Relaxed structures: amorphous Si51Y19Mg18Ba12 oxynitride with 18% N

A learned potential made each cell by melting and quenching, and DFT then relaxed it at 0 K.

A cell of the glass, with its volume free (Ba5Mg7N11O48Si21Y7), relaxed in r2SCAN+rVV10:
99
Lattice="11.0843 0 0 0 11.0843 0 0 0 11.0843" pbc="T T T"
Y 4.514 5.9 0.172
O 7.378 1.399 0.358
Si 8.381 4.773 0.451
O 9.099 10.479 0.47
O 6.258 10.203 0.554
Mg 2.41 9.676 0.687
O 10.854 1.252 0.885
Ba 4.616 1.585 1.138
O 9.221 5.959 1.093
N 1.845 3.062 1.21
N 4.351 8.455 1.168
Mg 8.9 2.285 1.278
O 5.209 4.091 1.275
Si 1.129 1.69 1.709
O 7.765 3.961 1.778
O 1.8 8.175 1.846
O 2.146 0.278 1.873
Si 5.632 9.363 1.882
O 3.526 6.078 2.241
Si 3.319 7.691 2.322
O 9.803 8.224 2.409
Si 6.255 4.031 2.519
O 7.006 8.694 2.468
Y 8.15 6.85 2.762
Y 9.124 10.13 2.936
O 9.248 1.349 2.986
N 5.018 10.554 2.954
O 6.129 2.625 3.311
Mg 0.469 8.194 3.346
N 0.882 1.655 3.43
O 6.293 5.424 3.378
O 0.308 10.141 3.398
Si 1.524 0.066 3.483
Ba 1.675 4.414 3.594
N 3.711 8.085 3.924
O 0.278 6.352 3.98
Si 10.343 1.991 4.06
O 10.193 3.584 4.082
Si 4.183 9.675 4.17
Mg 4.626 6.177 4.303
O 2.73 10.694 4.508
Y 6.162 0.848 4.679
O 8.776 6.504 4.761
O 8.091 10.572 4.794
O 3.815 4.534 5.046
Si 10.329 6.786 5.138
O 10.694 8.354 5.295
N 10.23 1.225 5.57
N 5.092 9.892 5.583
O 4.547 1.935 5.733
Ba 8.439 4.161 5.825
Si 8.828 0.344 5.978
Si 4.219 3.483 6.214
O 7.612 1.397 6.382
O 5.297 6.964 6.35
O 10.484 5.884 6.522
Si 5.356 8.65 6.732
O 5.689 4.274 6.78
Mg 10.969 9.271 6.918
Y 3.424 10.985 6.857
O 9.41 10.523 7.224
N 3.113 3.406 7.498
Si 5.574 5.763 7.524
O 6.648 8.837 7.664
Y 10.952 1.465 7.751
O 4.122 9.036 7.751
O 1.476 9.931 7.758
Si 10.877 6.542 7.979
O 9.775 3.274 8.055
O 10.191 8 8.137
O 7.059 6.014 8.202
O 1.359 6.57 8.174
Mg 8.439 9.146 8.381
O 4.606 1.167 8.484
Mg 2.644 5.227 8.46
N 1.962 1.088 8.57
Si 3.284 2.161 8.64
O 4.489 5.704 8.687
Ba 7.174 2.246 8.817
O 10.207 5.594 9.172
Si 1.79 10.591 9.253
O 7.341 10.65 9.447
O 9.871 0.905 9.546
Si 10.225 3.974 9.465
Y 5.274 9.475 9.572
O 0.72 3.515 9.733
Si 7.143 6.774 9.693
O 8.29 7.836 9.912
O 3.196 10.188 10.036
O 3.325 2.842 10.149
O 5.727 7.444 10.103
N 0.677 10.193 10.505
O 2.492 5.225 10.583
N 9.192 3.589 10.718
O 7.092 5.467 10.747
Si 10.48 0.131 10.793
Si 2.017 3.685 10.771
Ba 10.746 7.594 11.038
Si 7.586 10.957 11

A cell of the glass, with its volume free (Ba5Mg7N10O49Si20Y8), relaxed in r2SCAN+rVV10:
99
Lattice="10.9149 0 0 0 10.9149 0 0 0 10.9149" pbc="T T T"
Mg 7.832 1.602 0.042
N 8.423 3.585 0.045
O 4.394 0.69 0.143
N 9.89 0.847 0.247
O 0.511 3.358 0.449
O 2.896 4.743 0.421
N 8.709 6.761 0.401
N 0.625 6.992 0.625
Si 7.763 8.149 0.598
O 2.195 9.529 0.705
Si 4.745 8.308 0.83
Y 2.511 2.366 0.934
Y 7.01 5.118 0.858
O 6.219 7.497 0.922
O 5.101 3.93 1.248
Si 1.884 7.985 1.219
Mg 1.099 5.014 1.306
N 3.479 7.327 1.387
Si 5.243 0.432 1.605
O 6.753 0.968 1.551
Si 10.377 1.064 1.816
N 4.942 9.673 1.891
N 8.253 8.868 2.004
O 10.227 5.091 2.17
O 1.053 1.019 2.277
Y 9.978 7.243 2.534
O 9.901 2.503 2.616
Y 3.87 5.305 2.605
N 4.199 1.268 2.666
O 2.046 3.899 2.808
O 1.271 8.372 2.759
Y 2.768 10.245 2.829
O 9.547 0.212 2.939
O 5.963 5.873 2.919
Si 9.477 4.013 3.011
O 7.848 4.223 3.092
Mg 6.33 8.766 3.184
Si 8.792 9.742 3.295
Si 7.136 5.556 3.943
O 8.256 6.665 4.019
Ba 7.468 1.654 4.132
O 9.864 8.855 4.114
Y 0.897 2.515 4.23
O 7.507 10.032 4.234
Si 4.192 1.813 4.3
O 0.123 6.328 4.534
O 2.636 1.367 4.647
N 4.498 3.49 4.639
O 9.965 3.959 4.585
O 3.335 6.558 4.616
O 5.541 8.117 4.823
O 2.989 9.175 4.85
Y 0.852 8.267 5.023
Si 4.025 7.915 5.245
O 5.122 0.921 5.343
O 6.658 5.099 5.423
Mg 3.07 4.87 5.508
Si 10.753 5.112 5.555
O 1.26 4.269 5.825
Si 5.502 3.989 5.938
O 0.115 1.323 6.03
Ba 7.959 8.213 6.258
O 10.635 9.667 6.513
O 8.51 0.52 6.708
O 6.463 2.95 6.713
Ba 2.541 0.192 6.82
Si 10.098 0.284 6.851
O 4.495 4.834 6.927
O 9.898 5.372 6.853
O 3.935 7.872 6.914
O 1.304 7.445 7.011
Y 6.335 0.784 7.303
Si 2.611 7.722 7.918
O 6.334 9.657 7.905
Ba 7.97 4.644 8.257
Mg 0.232 8.957 8.293
Mg 4.849 6.151 8.376
O 10.578 0.147 8.494
O 4.274 0.601 8.512
O 6.494 7.184 8.51
Ba 1.615 4.356 8.588
O 2.218 9.15 8.628
O 3.002 6.5 8.864
O 10.397 2.628 9.212
O 10.112 7.717 9.188
Si 6.251 8.662 9.151
O 6.429 1.642 9.481
Si 4.808 1.591 9.686
Si 10.888 1.119 9.816
N 3.851 2.946 9.836
O 10.367 5.163 9.892
O 5.479 5.183 9.993
Mg 3.026 10.305 10.019
O 1.586 1.013 10.062
O 4.818 8.779 10.094
O 7.44 9.084 10.213
Si 10.205 6.758 10.448
Si 10.026 3.641 10.54
Si 4.358 4.262 10.726

A cell of the glass, with its volume free (Ba5Mg8N11O49Si21Y7), relaxed in r2SCAN+rVV10:
101
Lattice="10.9686 0 0 0 10.9686 0 0 0 10.9686" pbc="T T T"
N 3.812 6.829 0.045
Mg 8.29 9.318 0.203
O 4.341 10.877 0.176
O 0.614 8.182 0.507
O 6.432 8.793 0.503
O 10.598 1.946 0.61
Mg 10.861 6.325 0.868
Si 9.465 2.972 1.089
Ba 6.618 6.291 1.24
O 10.027 4.458 1.325
O 1.862 10.681 1.283
O 1.63 5.639 1.604
Si 3.061 6.431 1.58
O 3.391 2.842 1.71
O 8.895 10.555 1.784
N 6.055 3.385 1.885
Ba 6.154 10.487 2.31
Si 4.495 3.813 2.445
O 2.657 7.85 2.431
N 8.745 2.302 2.503
N 4.138 5.463 2.527
Y 0.623 9.157 2.546
O 10.245 7.039 2.659
Si 9.358 0.674 2.909
Y 2.422 1.146 2.896
Si 7.315 3.176 2.959
O 0.011 0.448 3.102
N 7.605 7.898 3.193
O 7.819 4.639 3.604
N 4.943 8.576 3.611
O 4.444 0.878 3.714
Si 9.167 7.651 3.73
Ba 0.171 4.713 3.835
Si 3.294 8.542 3.87
O 2.33 9.928 3.874
O 4.467 3.435 4.156
O 9.95 9.01 4.206
O 6.764 2.264 4.259
O 1.417 2.364 4.344
Si 6.341 8.006 4.334
O 8.893 0.588 4.534
Si 5.146 2.003 4.563
Y 4.069 5.743 4.87
Si 7.554 5.503 5.011
N 6.158 6.459 5.178
N 8.996 6.527 5.185
N 2.832 7.582 5.208
Y 0.265 0.927 5.284
Mg 8.558 9.844 5.481
O 6.83 9.005 5.58
O 5.435 1.467 6.084
O 7.459 4.354 6.164
Y 7.813 2.126 6.342
O 9.996 2.565 6.357
O 3.64 4.51 6.601
Si 9.082 7.226 6.75
O 9.533 8.76 6.832
O 1.17 10.581 6.912
Y 2.545 8.741 6.993
O 4.448 9.956 7.095
Mg 5.905 8.259 7.158
O 8.358 0.047 7.278
Si 4.825 0.544 7.348
O 1.41 5.784 7.353
Si 2.401 4.459 7.604
N 1.398 3.118 7.744
O 7.599 6.939 7.731
Si 10.759 2.733 7.815
Mg 6.528 5.003 7.791
Mg 10.357 10.242 7.855
O 3.714 1.415 8.015
N 9.886 6.428 8.003
Mg 1.855 1.125 8.254
O 6.129 0.71 8.363
O 7.288 3.136 8.411
O 4.275 7.375 8.395
O 10.694 1.233 8.484
Si 0.486 6.366 8.567
Si 7.395 10.64 8.577
O 1.106 7.92 8.716
O 6.64 9.224 8.683
O 9.879 3.638 8.839
O 3.013 4.891 9.11
Si 8.626 6.66 9.124
Si 8.392 3.685 9.441
O 5.488 5.242 9.407
Si 4.109 6.092 9.506
O 8.06 5.252 9.713
O 10.767 9.922 9.745
O 2.449 9.596 9.949
O 8.222 10.916 9.933
O 0.406 5.764 10.017
Si 0.949 8.861 10.082
O 2.253 1.283 10.174
Ba 5.085 2.494 10.202
Y 4.849 8.889 10.17
Mg 10.041 0.673 10.289
O 8.794 7.608 10.375
O 8.293 2.93 10.862
Ba 1.474 3.634 10.903
Si 2.727 10.942 10.93

A cell of the glass, with its volume free (Ba4Mg7N11O50Si21Y9), relaxed in r2SCAN+rVV10:
102
Lattice="10.999 0 0 0 10.999 0 0 0 10.999" pbc="T T T"
Si 5.862 9.965 0.004
Mg 9.711 6.188 0.365
Si 4.403 7.555 0.428
Si 3.428 3.161 0.588
O 9.887 10.581 0.636
O 2.029 4.037 0.746
O 8.327 1.664 0.908
O 4.678 4.271 0.945
O 7.222 10.204 0.871
O 5.13 8.89 1.086
Si 8.498 0.128 1.243
O 8.422 5.045 1.273
O 2.082 9.882 1.334
O 0.404 5.832 1.499
N 3.503 6.674 1.536
O 3.438 2.037 1.768
O 10.762 3.124 1.823
Si 0.839 4.323 1.902
Mg 8.778 3.081 2.09
Y 1.342 7.877 2.127
Si 4.605 5.55 2.187
Y 3.779 10.765 2.205
Si 7.389 5.102 2.512
O 6.835 3.565 2.574
N 6.123 6.195 2.733
O 8.564 10.844 2.886
Ba 0.331 0.527 2.997
Y 5.007 2.678 3.247
O 6.171 0.771 3.411
O 1.479 4.436 3.391
O 4.061 4.64 3.399
Ba 6.931 8.754 3.359
O 10.524 7.769 3.53
O 4.484 9.436 3.803
O 8.713 2.116 3.923
O 8.342 5.164 3.894
Si 7.726 0.818 3.978
N 1.726 9.125 4.119
O 3.114 0.864 4.311
Si 0.19 8.747 4.72
Mg 9.832 6.331 4.782
Si 3.275 8.946 4.84
O 1.086 2.337 4.943
Si 1.087 3.97 4.92
Mg 3.531 5.56 4.983
Mg 6.826 5.83 4.986
O 10.182 9.97 5.007
Mg 8.976 3.524 5.192
O 10.615 4.559 5.177
O 3.525 7.392 5.214
O 7.6 0.179 5.447
O 5.599 2.632 5.356
Si 2.173 1.24 5.667
O 8.174 6.919 5.823
Y 5.074 0.423 5.865
O 2.255 4.486 5.904
O 5.23 5.254 5.887
O 0.154 7.612 5.941
O 3.668 9.759 6.208
Si 5.764 3.817 6.419
N 1.093 0.306 6.534
O 7.408 4.138 6.462
O 3.324 1.835 6.656
Y 9.666 0.28 6.761
O 9.118 2.416 7.036
O 7.107 8.823 7.098
Si 8.007 7.424 7.36
Si 0.261 7.67 7.595
O 9.48 4.889 7.732
Si 8.386 3.679 7.766
Ba 4.19 7.736 7.764
O 5.805 0.072 7.854
O 5.196 3.529 7.864
O 9.541 7.859 7.935
Y 2.868 3.597 7.968
Si 1.293 10.672 8.08
N 0.898 6.246 8.177
N 1.005 8.979 8.322
Si 6.907 9.996 8.258
O 0.734 3.517 8.361
Si 10.927 4.923 8.498
N 7.066 6.567 8.507
O 8.408 10.522 8.56
O 10.858 0.185 8.812
O 7.675 3.492 9.169
N 2.578 10.986 9.179
O 3.615 5.296 9.265
N 6.327 9.074 9.628
Y 5.701 4.558 9.716
Y 9.979 9.275 9.835
Si 3.735 0.881 9.905
Si 7.021 7.481 9.923
N 3.627 2.556 10.036
O 10.642 5.02 10.113
Ba 10.204 2.231 10.16
O 3.371 7.97 10.255
Y 1.806 6.107 10.356
Mg 2.018 9.363 10.382
O 8.441 7.635 10.717
O 5.751 6.744 10.791
N 4.792 0.208 10.987
O 0.532 7.992 10.995

A cell of the glass, with its volume free (Ba5Mg8N11O49Si21Y7), relaxed in r2SCAN+rVV10:
101
Lattice="11.1826 0 0 0 11.1826 0 0 0 11.1826" pbc="T T T"
N 0.637 3.386 0.337
Si 7.63 3.863 0.412
O 9.341 6.724 0.364
Si 5.075 7.957 0.358
Y 9.993 1.823 0.716
O 4.352 9.317 0.757
O 6.371 2.818 0.916
O 4.11 6.747 0.927
O 6.537 7.716 1.006
Si 4.362 10.902 0.96
N 1.324 8.971 1.237
O 8.15 0.611 1.304
O 2.87 0.069 1.514
Mg 5.877 5.804 1.499
Ba 9.195 9.232 1.618
N 0.08 5.617 1.658
O 0.171 0.275 1.829
N 8.76 4.321 1.765
Si 9.61 5.996 1.82
O 5.604 0.034 1.9
Si 0.789 4.096 1.868
Y 2.084 6.828 1.877
Si 1.492 10.463 1.97
O 4.181 2.562 2.099
Si 5.774 2.964 2.433
Si 7.061 0.392 2.558
O 10.929 3.054 2.691
N 2.225 4.366 2.654
O 9.334 7.038 3.024
N 5.872 4.514 3.056
Si 9.387 3.557 3.179
O 6.578 1.837 3.313
Si 3.039 3.033 3.277
N 7.606 10.365 3.519
O 1.524 10.216 3.609
O 2.244 1.754 3.83
O 9.008 2.141 3.825
O 2.161 7.578 3.848
Y 11.174 1.119 4.022
O 9.57 4.653 4.314
O 3.897 3.556 4.601
Si 5.288 4.574 4.647
Si 1.759 8.917 4.67
Mg 9.781 7.484 4.959
Si 8.298 10.284 5.019
O 9.807 10.887 5.084
Mg 2.979 0.25 5.304
Mg 7.603 2.284 5.289
O 4.829 5.978 5.257
O 4.985 0.692 5.423
O 0.332 8.61 5.417
O 8.358 8.751 5.577
O 2.919 9.45 5.648
O 6.125 3.635 5.701
Ba 2.096 5.676 5.715
O 0.951 0.612 5.799
O 0.244 3.621 5.927
Si 9.95 4.357 5.918
O 7.442 0.113 6.108
Ba 5.877 8.083 6.229
Mg 4.495 2.503 6.379
N 10.003 5.988 6.412
O 8.831 3.346 6.511
Mg 11.086 10.279 6.467
Si 5.894 0.336 6.708
O 3.212 1.145 7.138
Y 1.317 2.135 7.21
O 3.13 3.701 7.227
O 6.05 1.681 7.649
O 5.391 10.341 7.722
Si 9.229 6.494 7.787
O 7.598 6.749 7.852
O 1.191 11.003 8.181
Ba 7.015 4.047 8.28
O 9.949 7.914 8.314
O 9.823 10.606 8.288
O 2.779 5.952 8.413
Si 2.965 4.375 8.689
Y 3.404 11.027 8.811
O 1.36 3.774 9.085
O 9.403 5.489 9.074
Si 9.667 9.206 9.216
Si 0 11.101 9.234
Mg 3.246 7.311 9.632
Ba 7.172 0.449 9.842
N 11.015 1.457 9.849
O 4.027 3.954 9.805
O 2.527 9.179 9.809
O 5.183 7.763 9.924
O 8.298 9.214 10.042
O 2.516 1.659 10.117
Si 1.149 2.493 10.22
Y 7.506 7.002 10.18
N 11.024 9.639 10.186
Y 11.063 5.455 10.447
O 8.464 2.846 10.615
O 1.324 7.116 10.6
O 4.677 0.506 10.735
Si 1.242 8.781 10.754
N 6.821 5.132 10.963
Mg 4.116 2.483 11.072

A cell of the glass, with its volume free (Ba5Mg7N10O49Si20Y8), relaxed in r2SCAN+rVV10:
99
Lattice="11.0386 0 0 0 11.0386 0 0 0 11.0386" pbc="T T T"
N 10.214 2.665 0.09
Y 9.726 9.711 0.099
O 7.923 0.633 0.219
O 5.097 11.029 0.377
O 7.27 9.265 0.538
Si 10.927 4.07 0.617
O 7.376 6.048 0.745
N 6.639 2.863 1.06
O 1.438 3.643 1.109
N 2.986 5.723 1.074
O 2.409 0.676 1.353
Si 4.307 6.679 1.399
O 0.204 7.097 1.499
Si 7.604 1.588 1.601
Y 0.273 1.143 1.719
Ba 2.029 9.078 1.904
Y 4.29 1.517 1.992
Mg 6.792 4.675 2.022
O 4.325 8.178 2.038
O 10.41 10.199 2.001
Si 2.514 4.487 2.133
O 10.275 4.499 2.06
Y 6.617 7.956 2.22
O 6.586 0.528 2.366
O 5.424 5.996 2.366
O 8.85 1.821 2.588
O 3.592 3.439 2.662
Mg 10.388 7.28 3.149
O 1.509 4.873 3.429
O 8.359 7.271 3.444
Si 10.947 4.561 3.557
O 7.668 4.614 3.784
Si 6.184 10.97 3.841
O 0.956 0.849 3.863
O 4.646 0.361 3.999
O 6.588 9.421 3.979
O 0.656 8.369 4.095
Mg 8.482 2.864 4.28
O 10.703 3.078 4.289
Si 8.431 5.917 4.405
Ba 9.757 10.381 4.386
N 10.124 5.675 4.452
O 7.251 0.795 4.733
Si 0.756 1.978 4.993
O 2.044 2.77 5.524
Si 1.011 8.167 5.665
O 8.083 6.29 5.96
O 2.566 8.684 5.991
O 0.979 6.647 6.214
Ba 3.212 0.295 6.258
Si 7.621 1.123 6.33
O 11.034 1.273 6.251
N 8.155 2.684 6.287
O 3.915 6.376 6.345
Y 2.287 4.817 6.408
O 10.856 9.001 6.409
Mg 10.147 6.118 6.471
Ba 7.066 8.71 6.621
O 8.588 10.912 6.752
O 6.164 0.709 7.033
Si 3.496 7.748 7.049
Mg 9.939 2.74 7.154
Ba 6.316 4.426 7.446
O 10.89 4.481 7.59
O 4.733 8.652 7.612
O 3.357 4.21 8.046
Y 10.496 10.518 7.953
O 1.655 10.111 8.337
O 9.64 6.529 8.401
O 2.566 7.533 8.411
O 4.165 0.678 8.574
Si 5.756 0.807 8.631
O 9.918 1.622 8.731
Si 10.099 4.996 8.948
O 8.872 9.033 8.859
O 8.737 4.187 9.095
N 6.454 2.139 9.35
O 7.145 6.939 9.271
Si 8.698 7.512 9.338
Si 1.894 8.781 9.288
O 6.356 10.394 9.343
O 1.466 2.395 9.555
Mg 4.829 8.77 9.625
Si 0.005 1.754 9.94
Mg 8.432 2.441 9.906
Y 2.943 4.228 10.067
N 5.57 4.669 10.117
N 0.557 8.282 10.144
Y 2.723 0.539 10.198
O 3.088 9.306 10.298
N 11.033 5.298 10.409
N 0.202 0.181 10.498
Si 6.369 6.067 10.54
Si 5.728 3.049 10.606
O 9.331 7.385 10.832
O 4.15 2.544 10.884
O 5.137 7.16 10.929
Si 10.983 6.977 10.972
Si 6.585 10.614 10.998
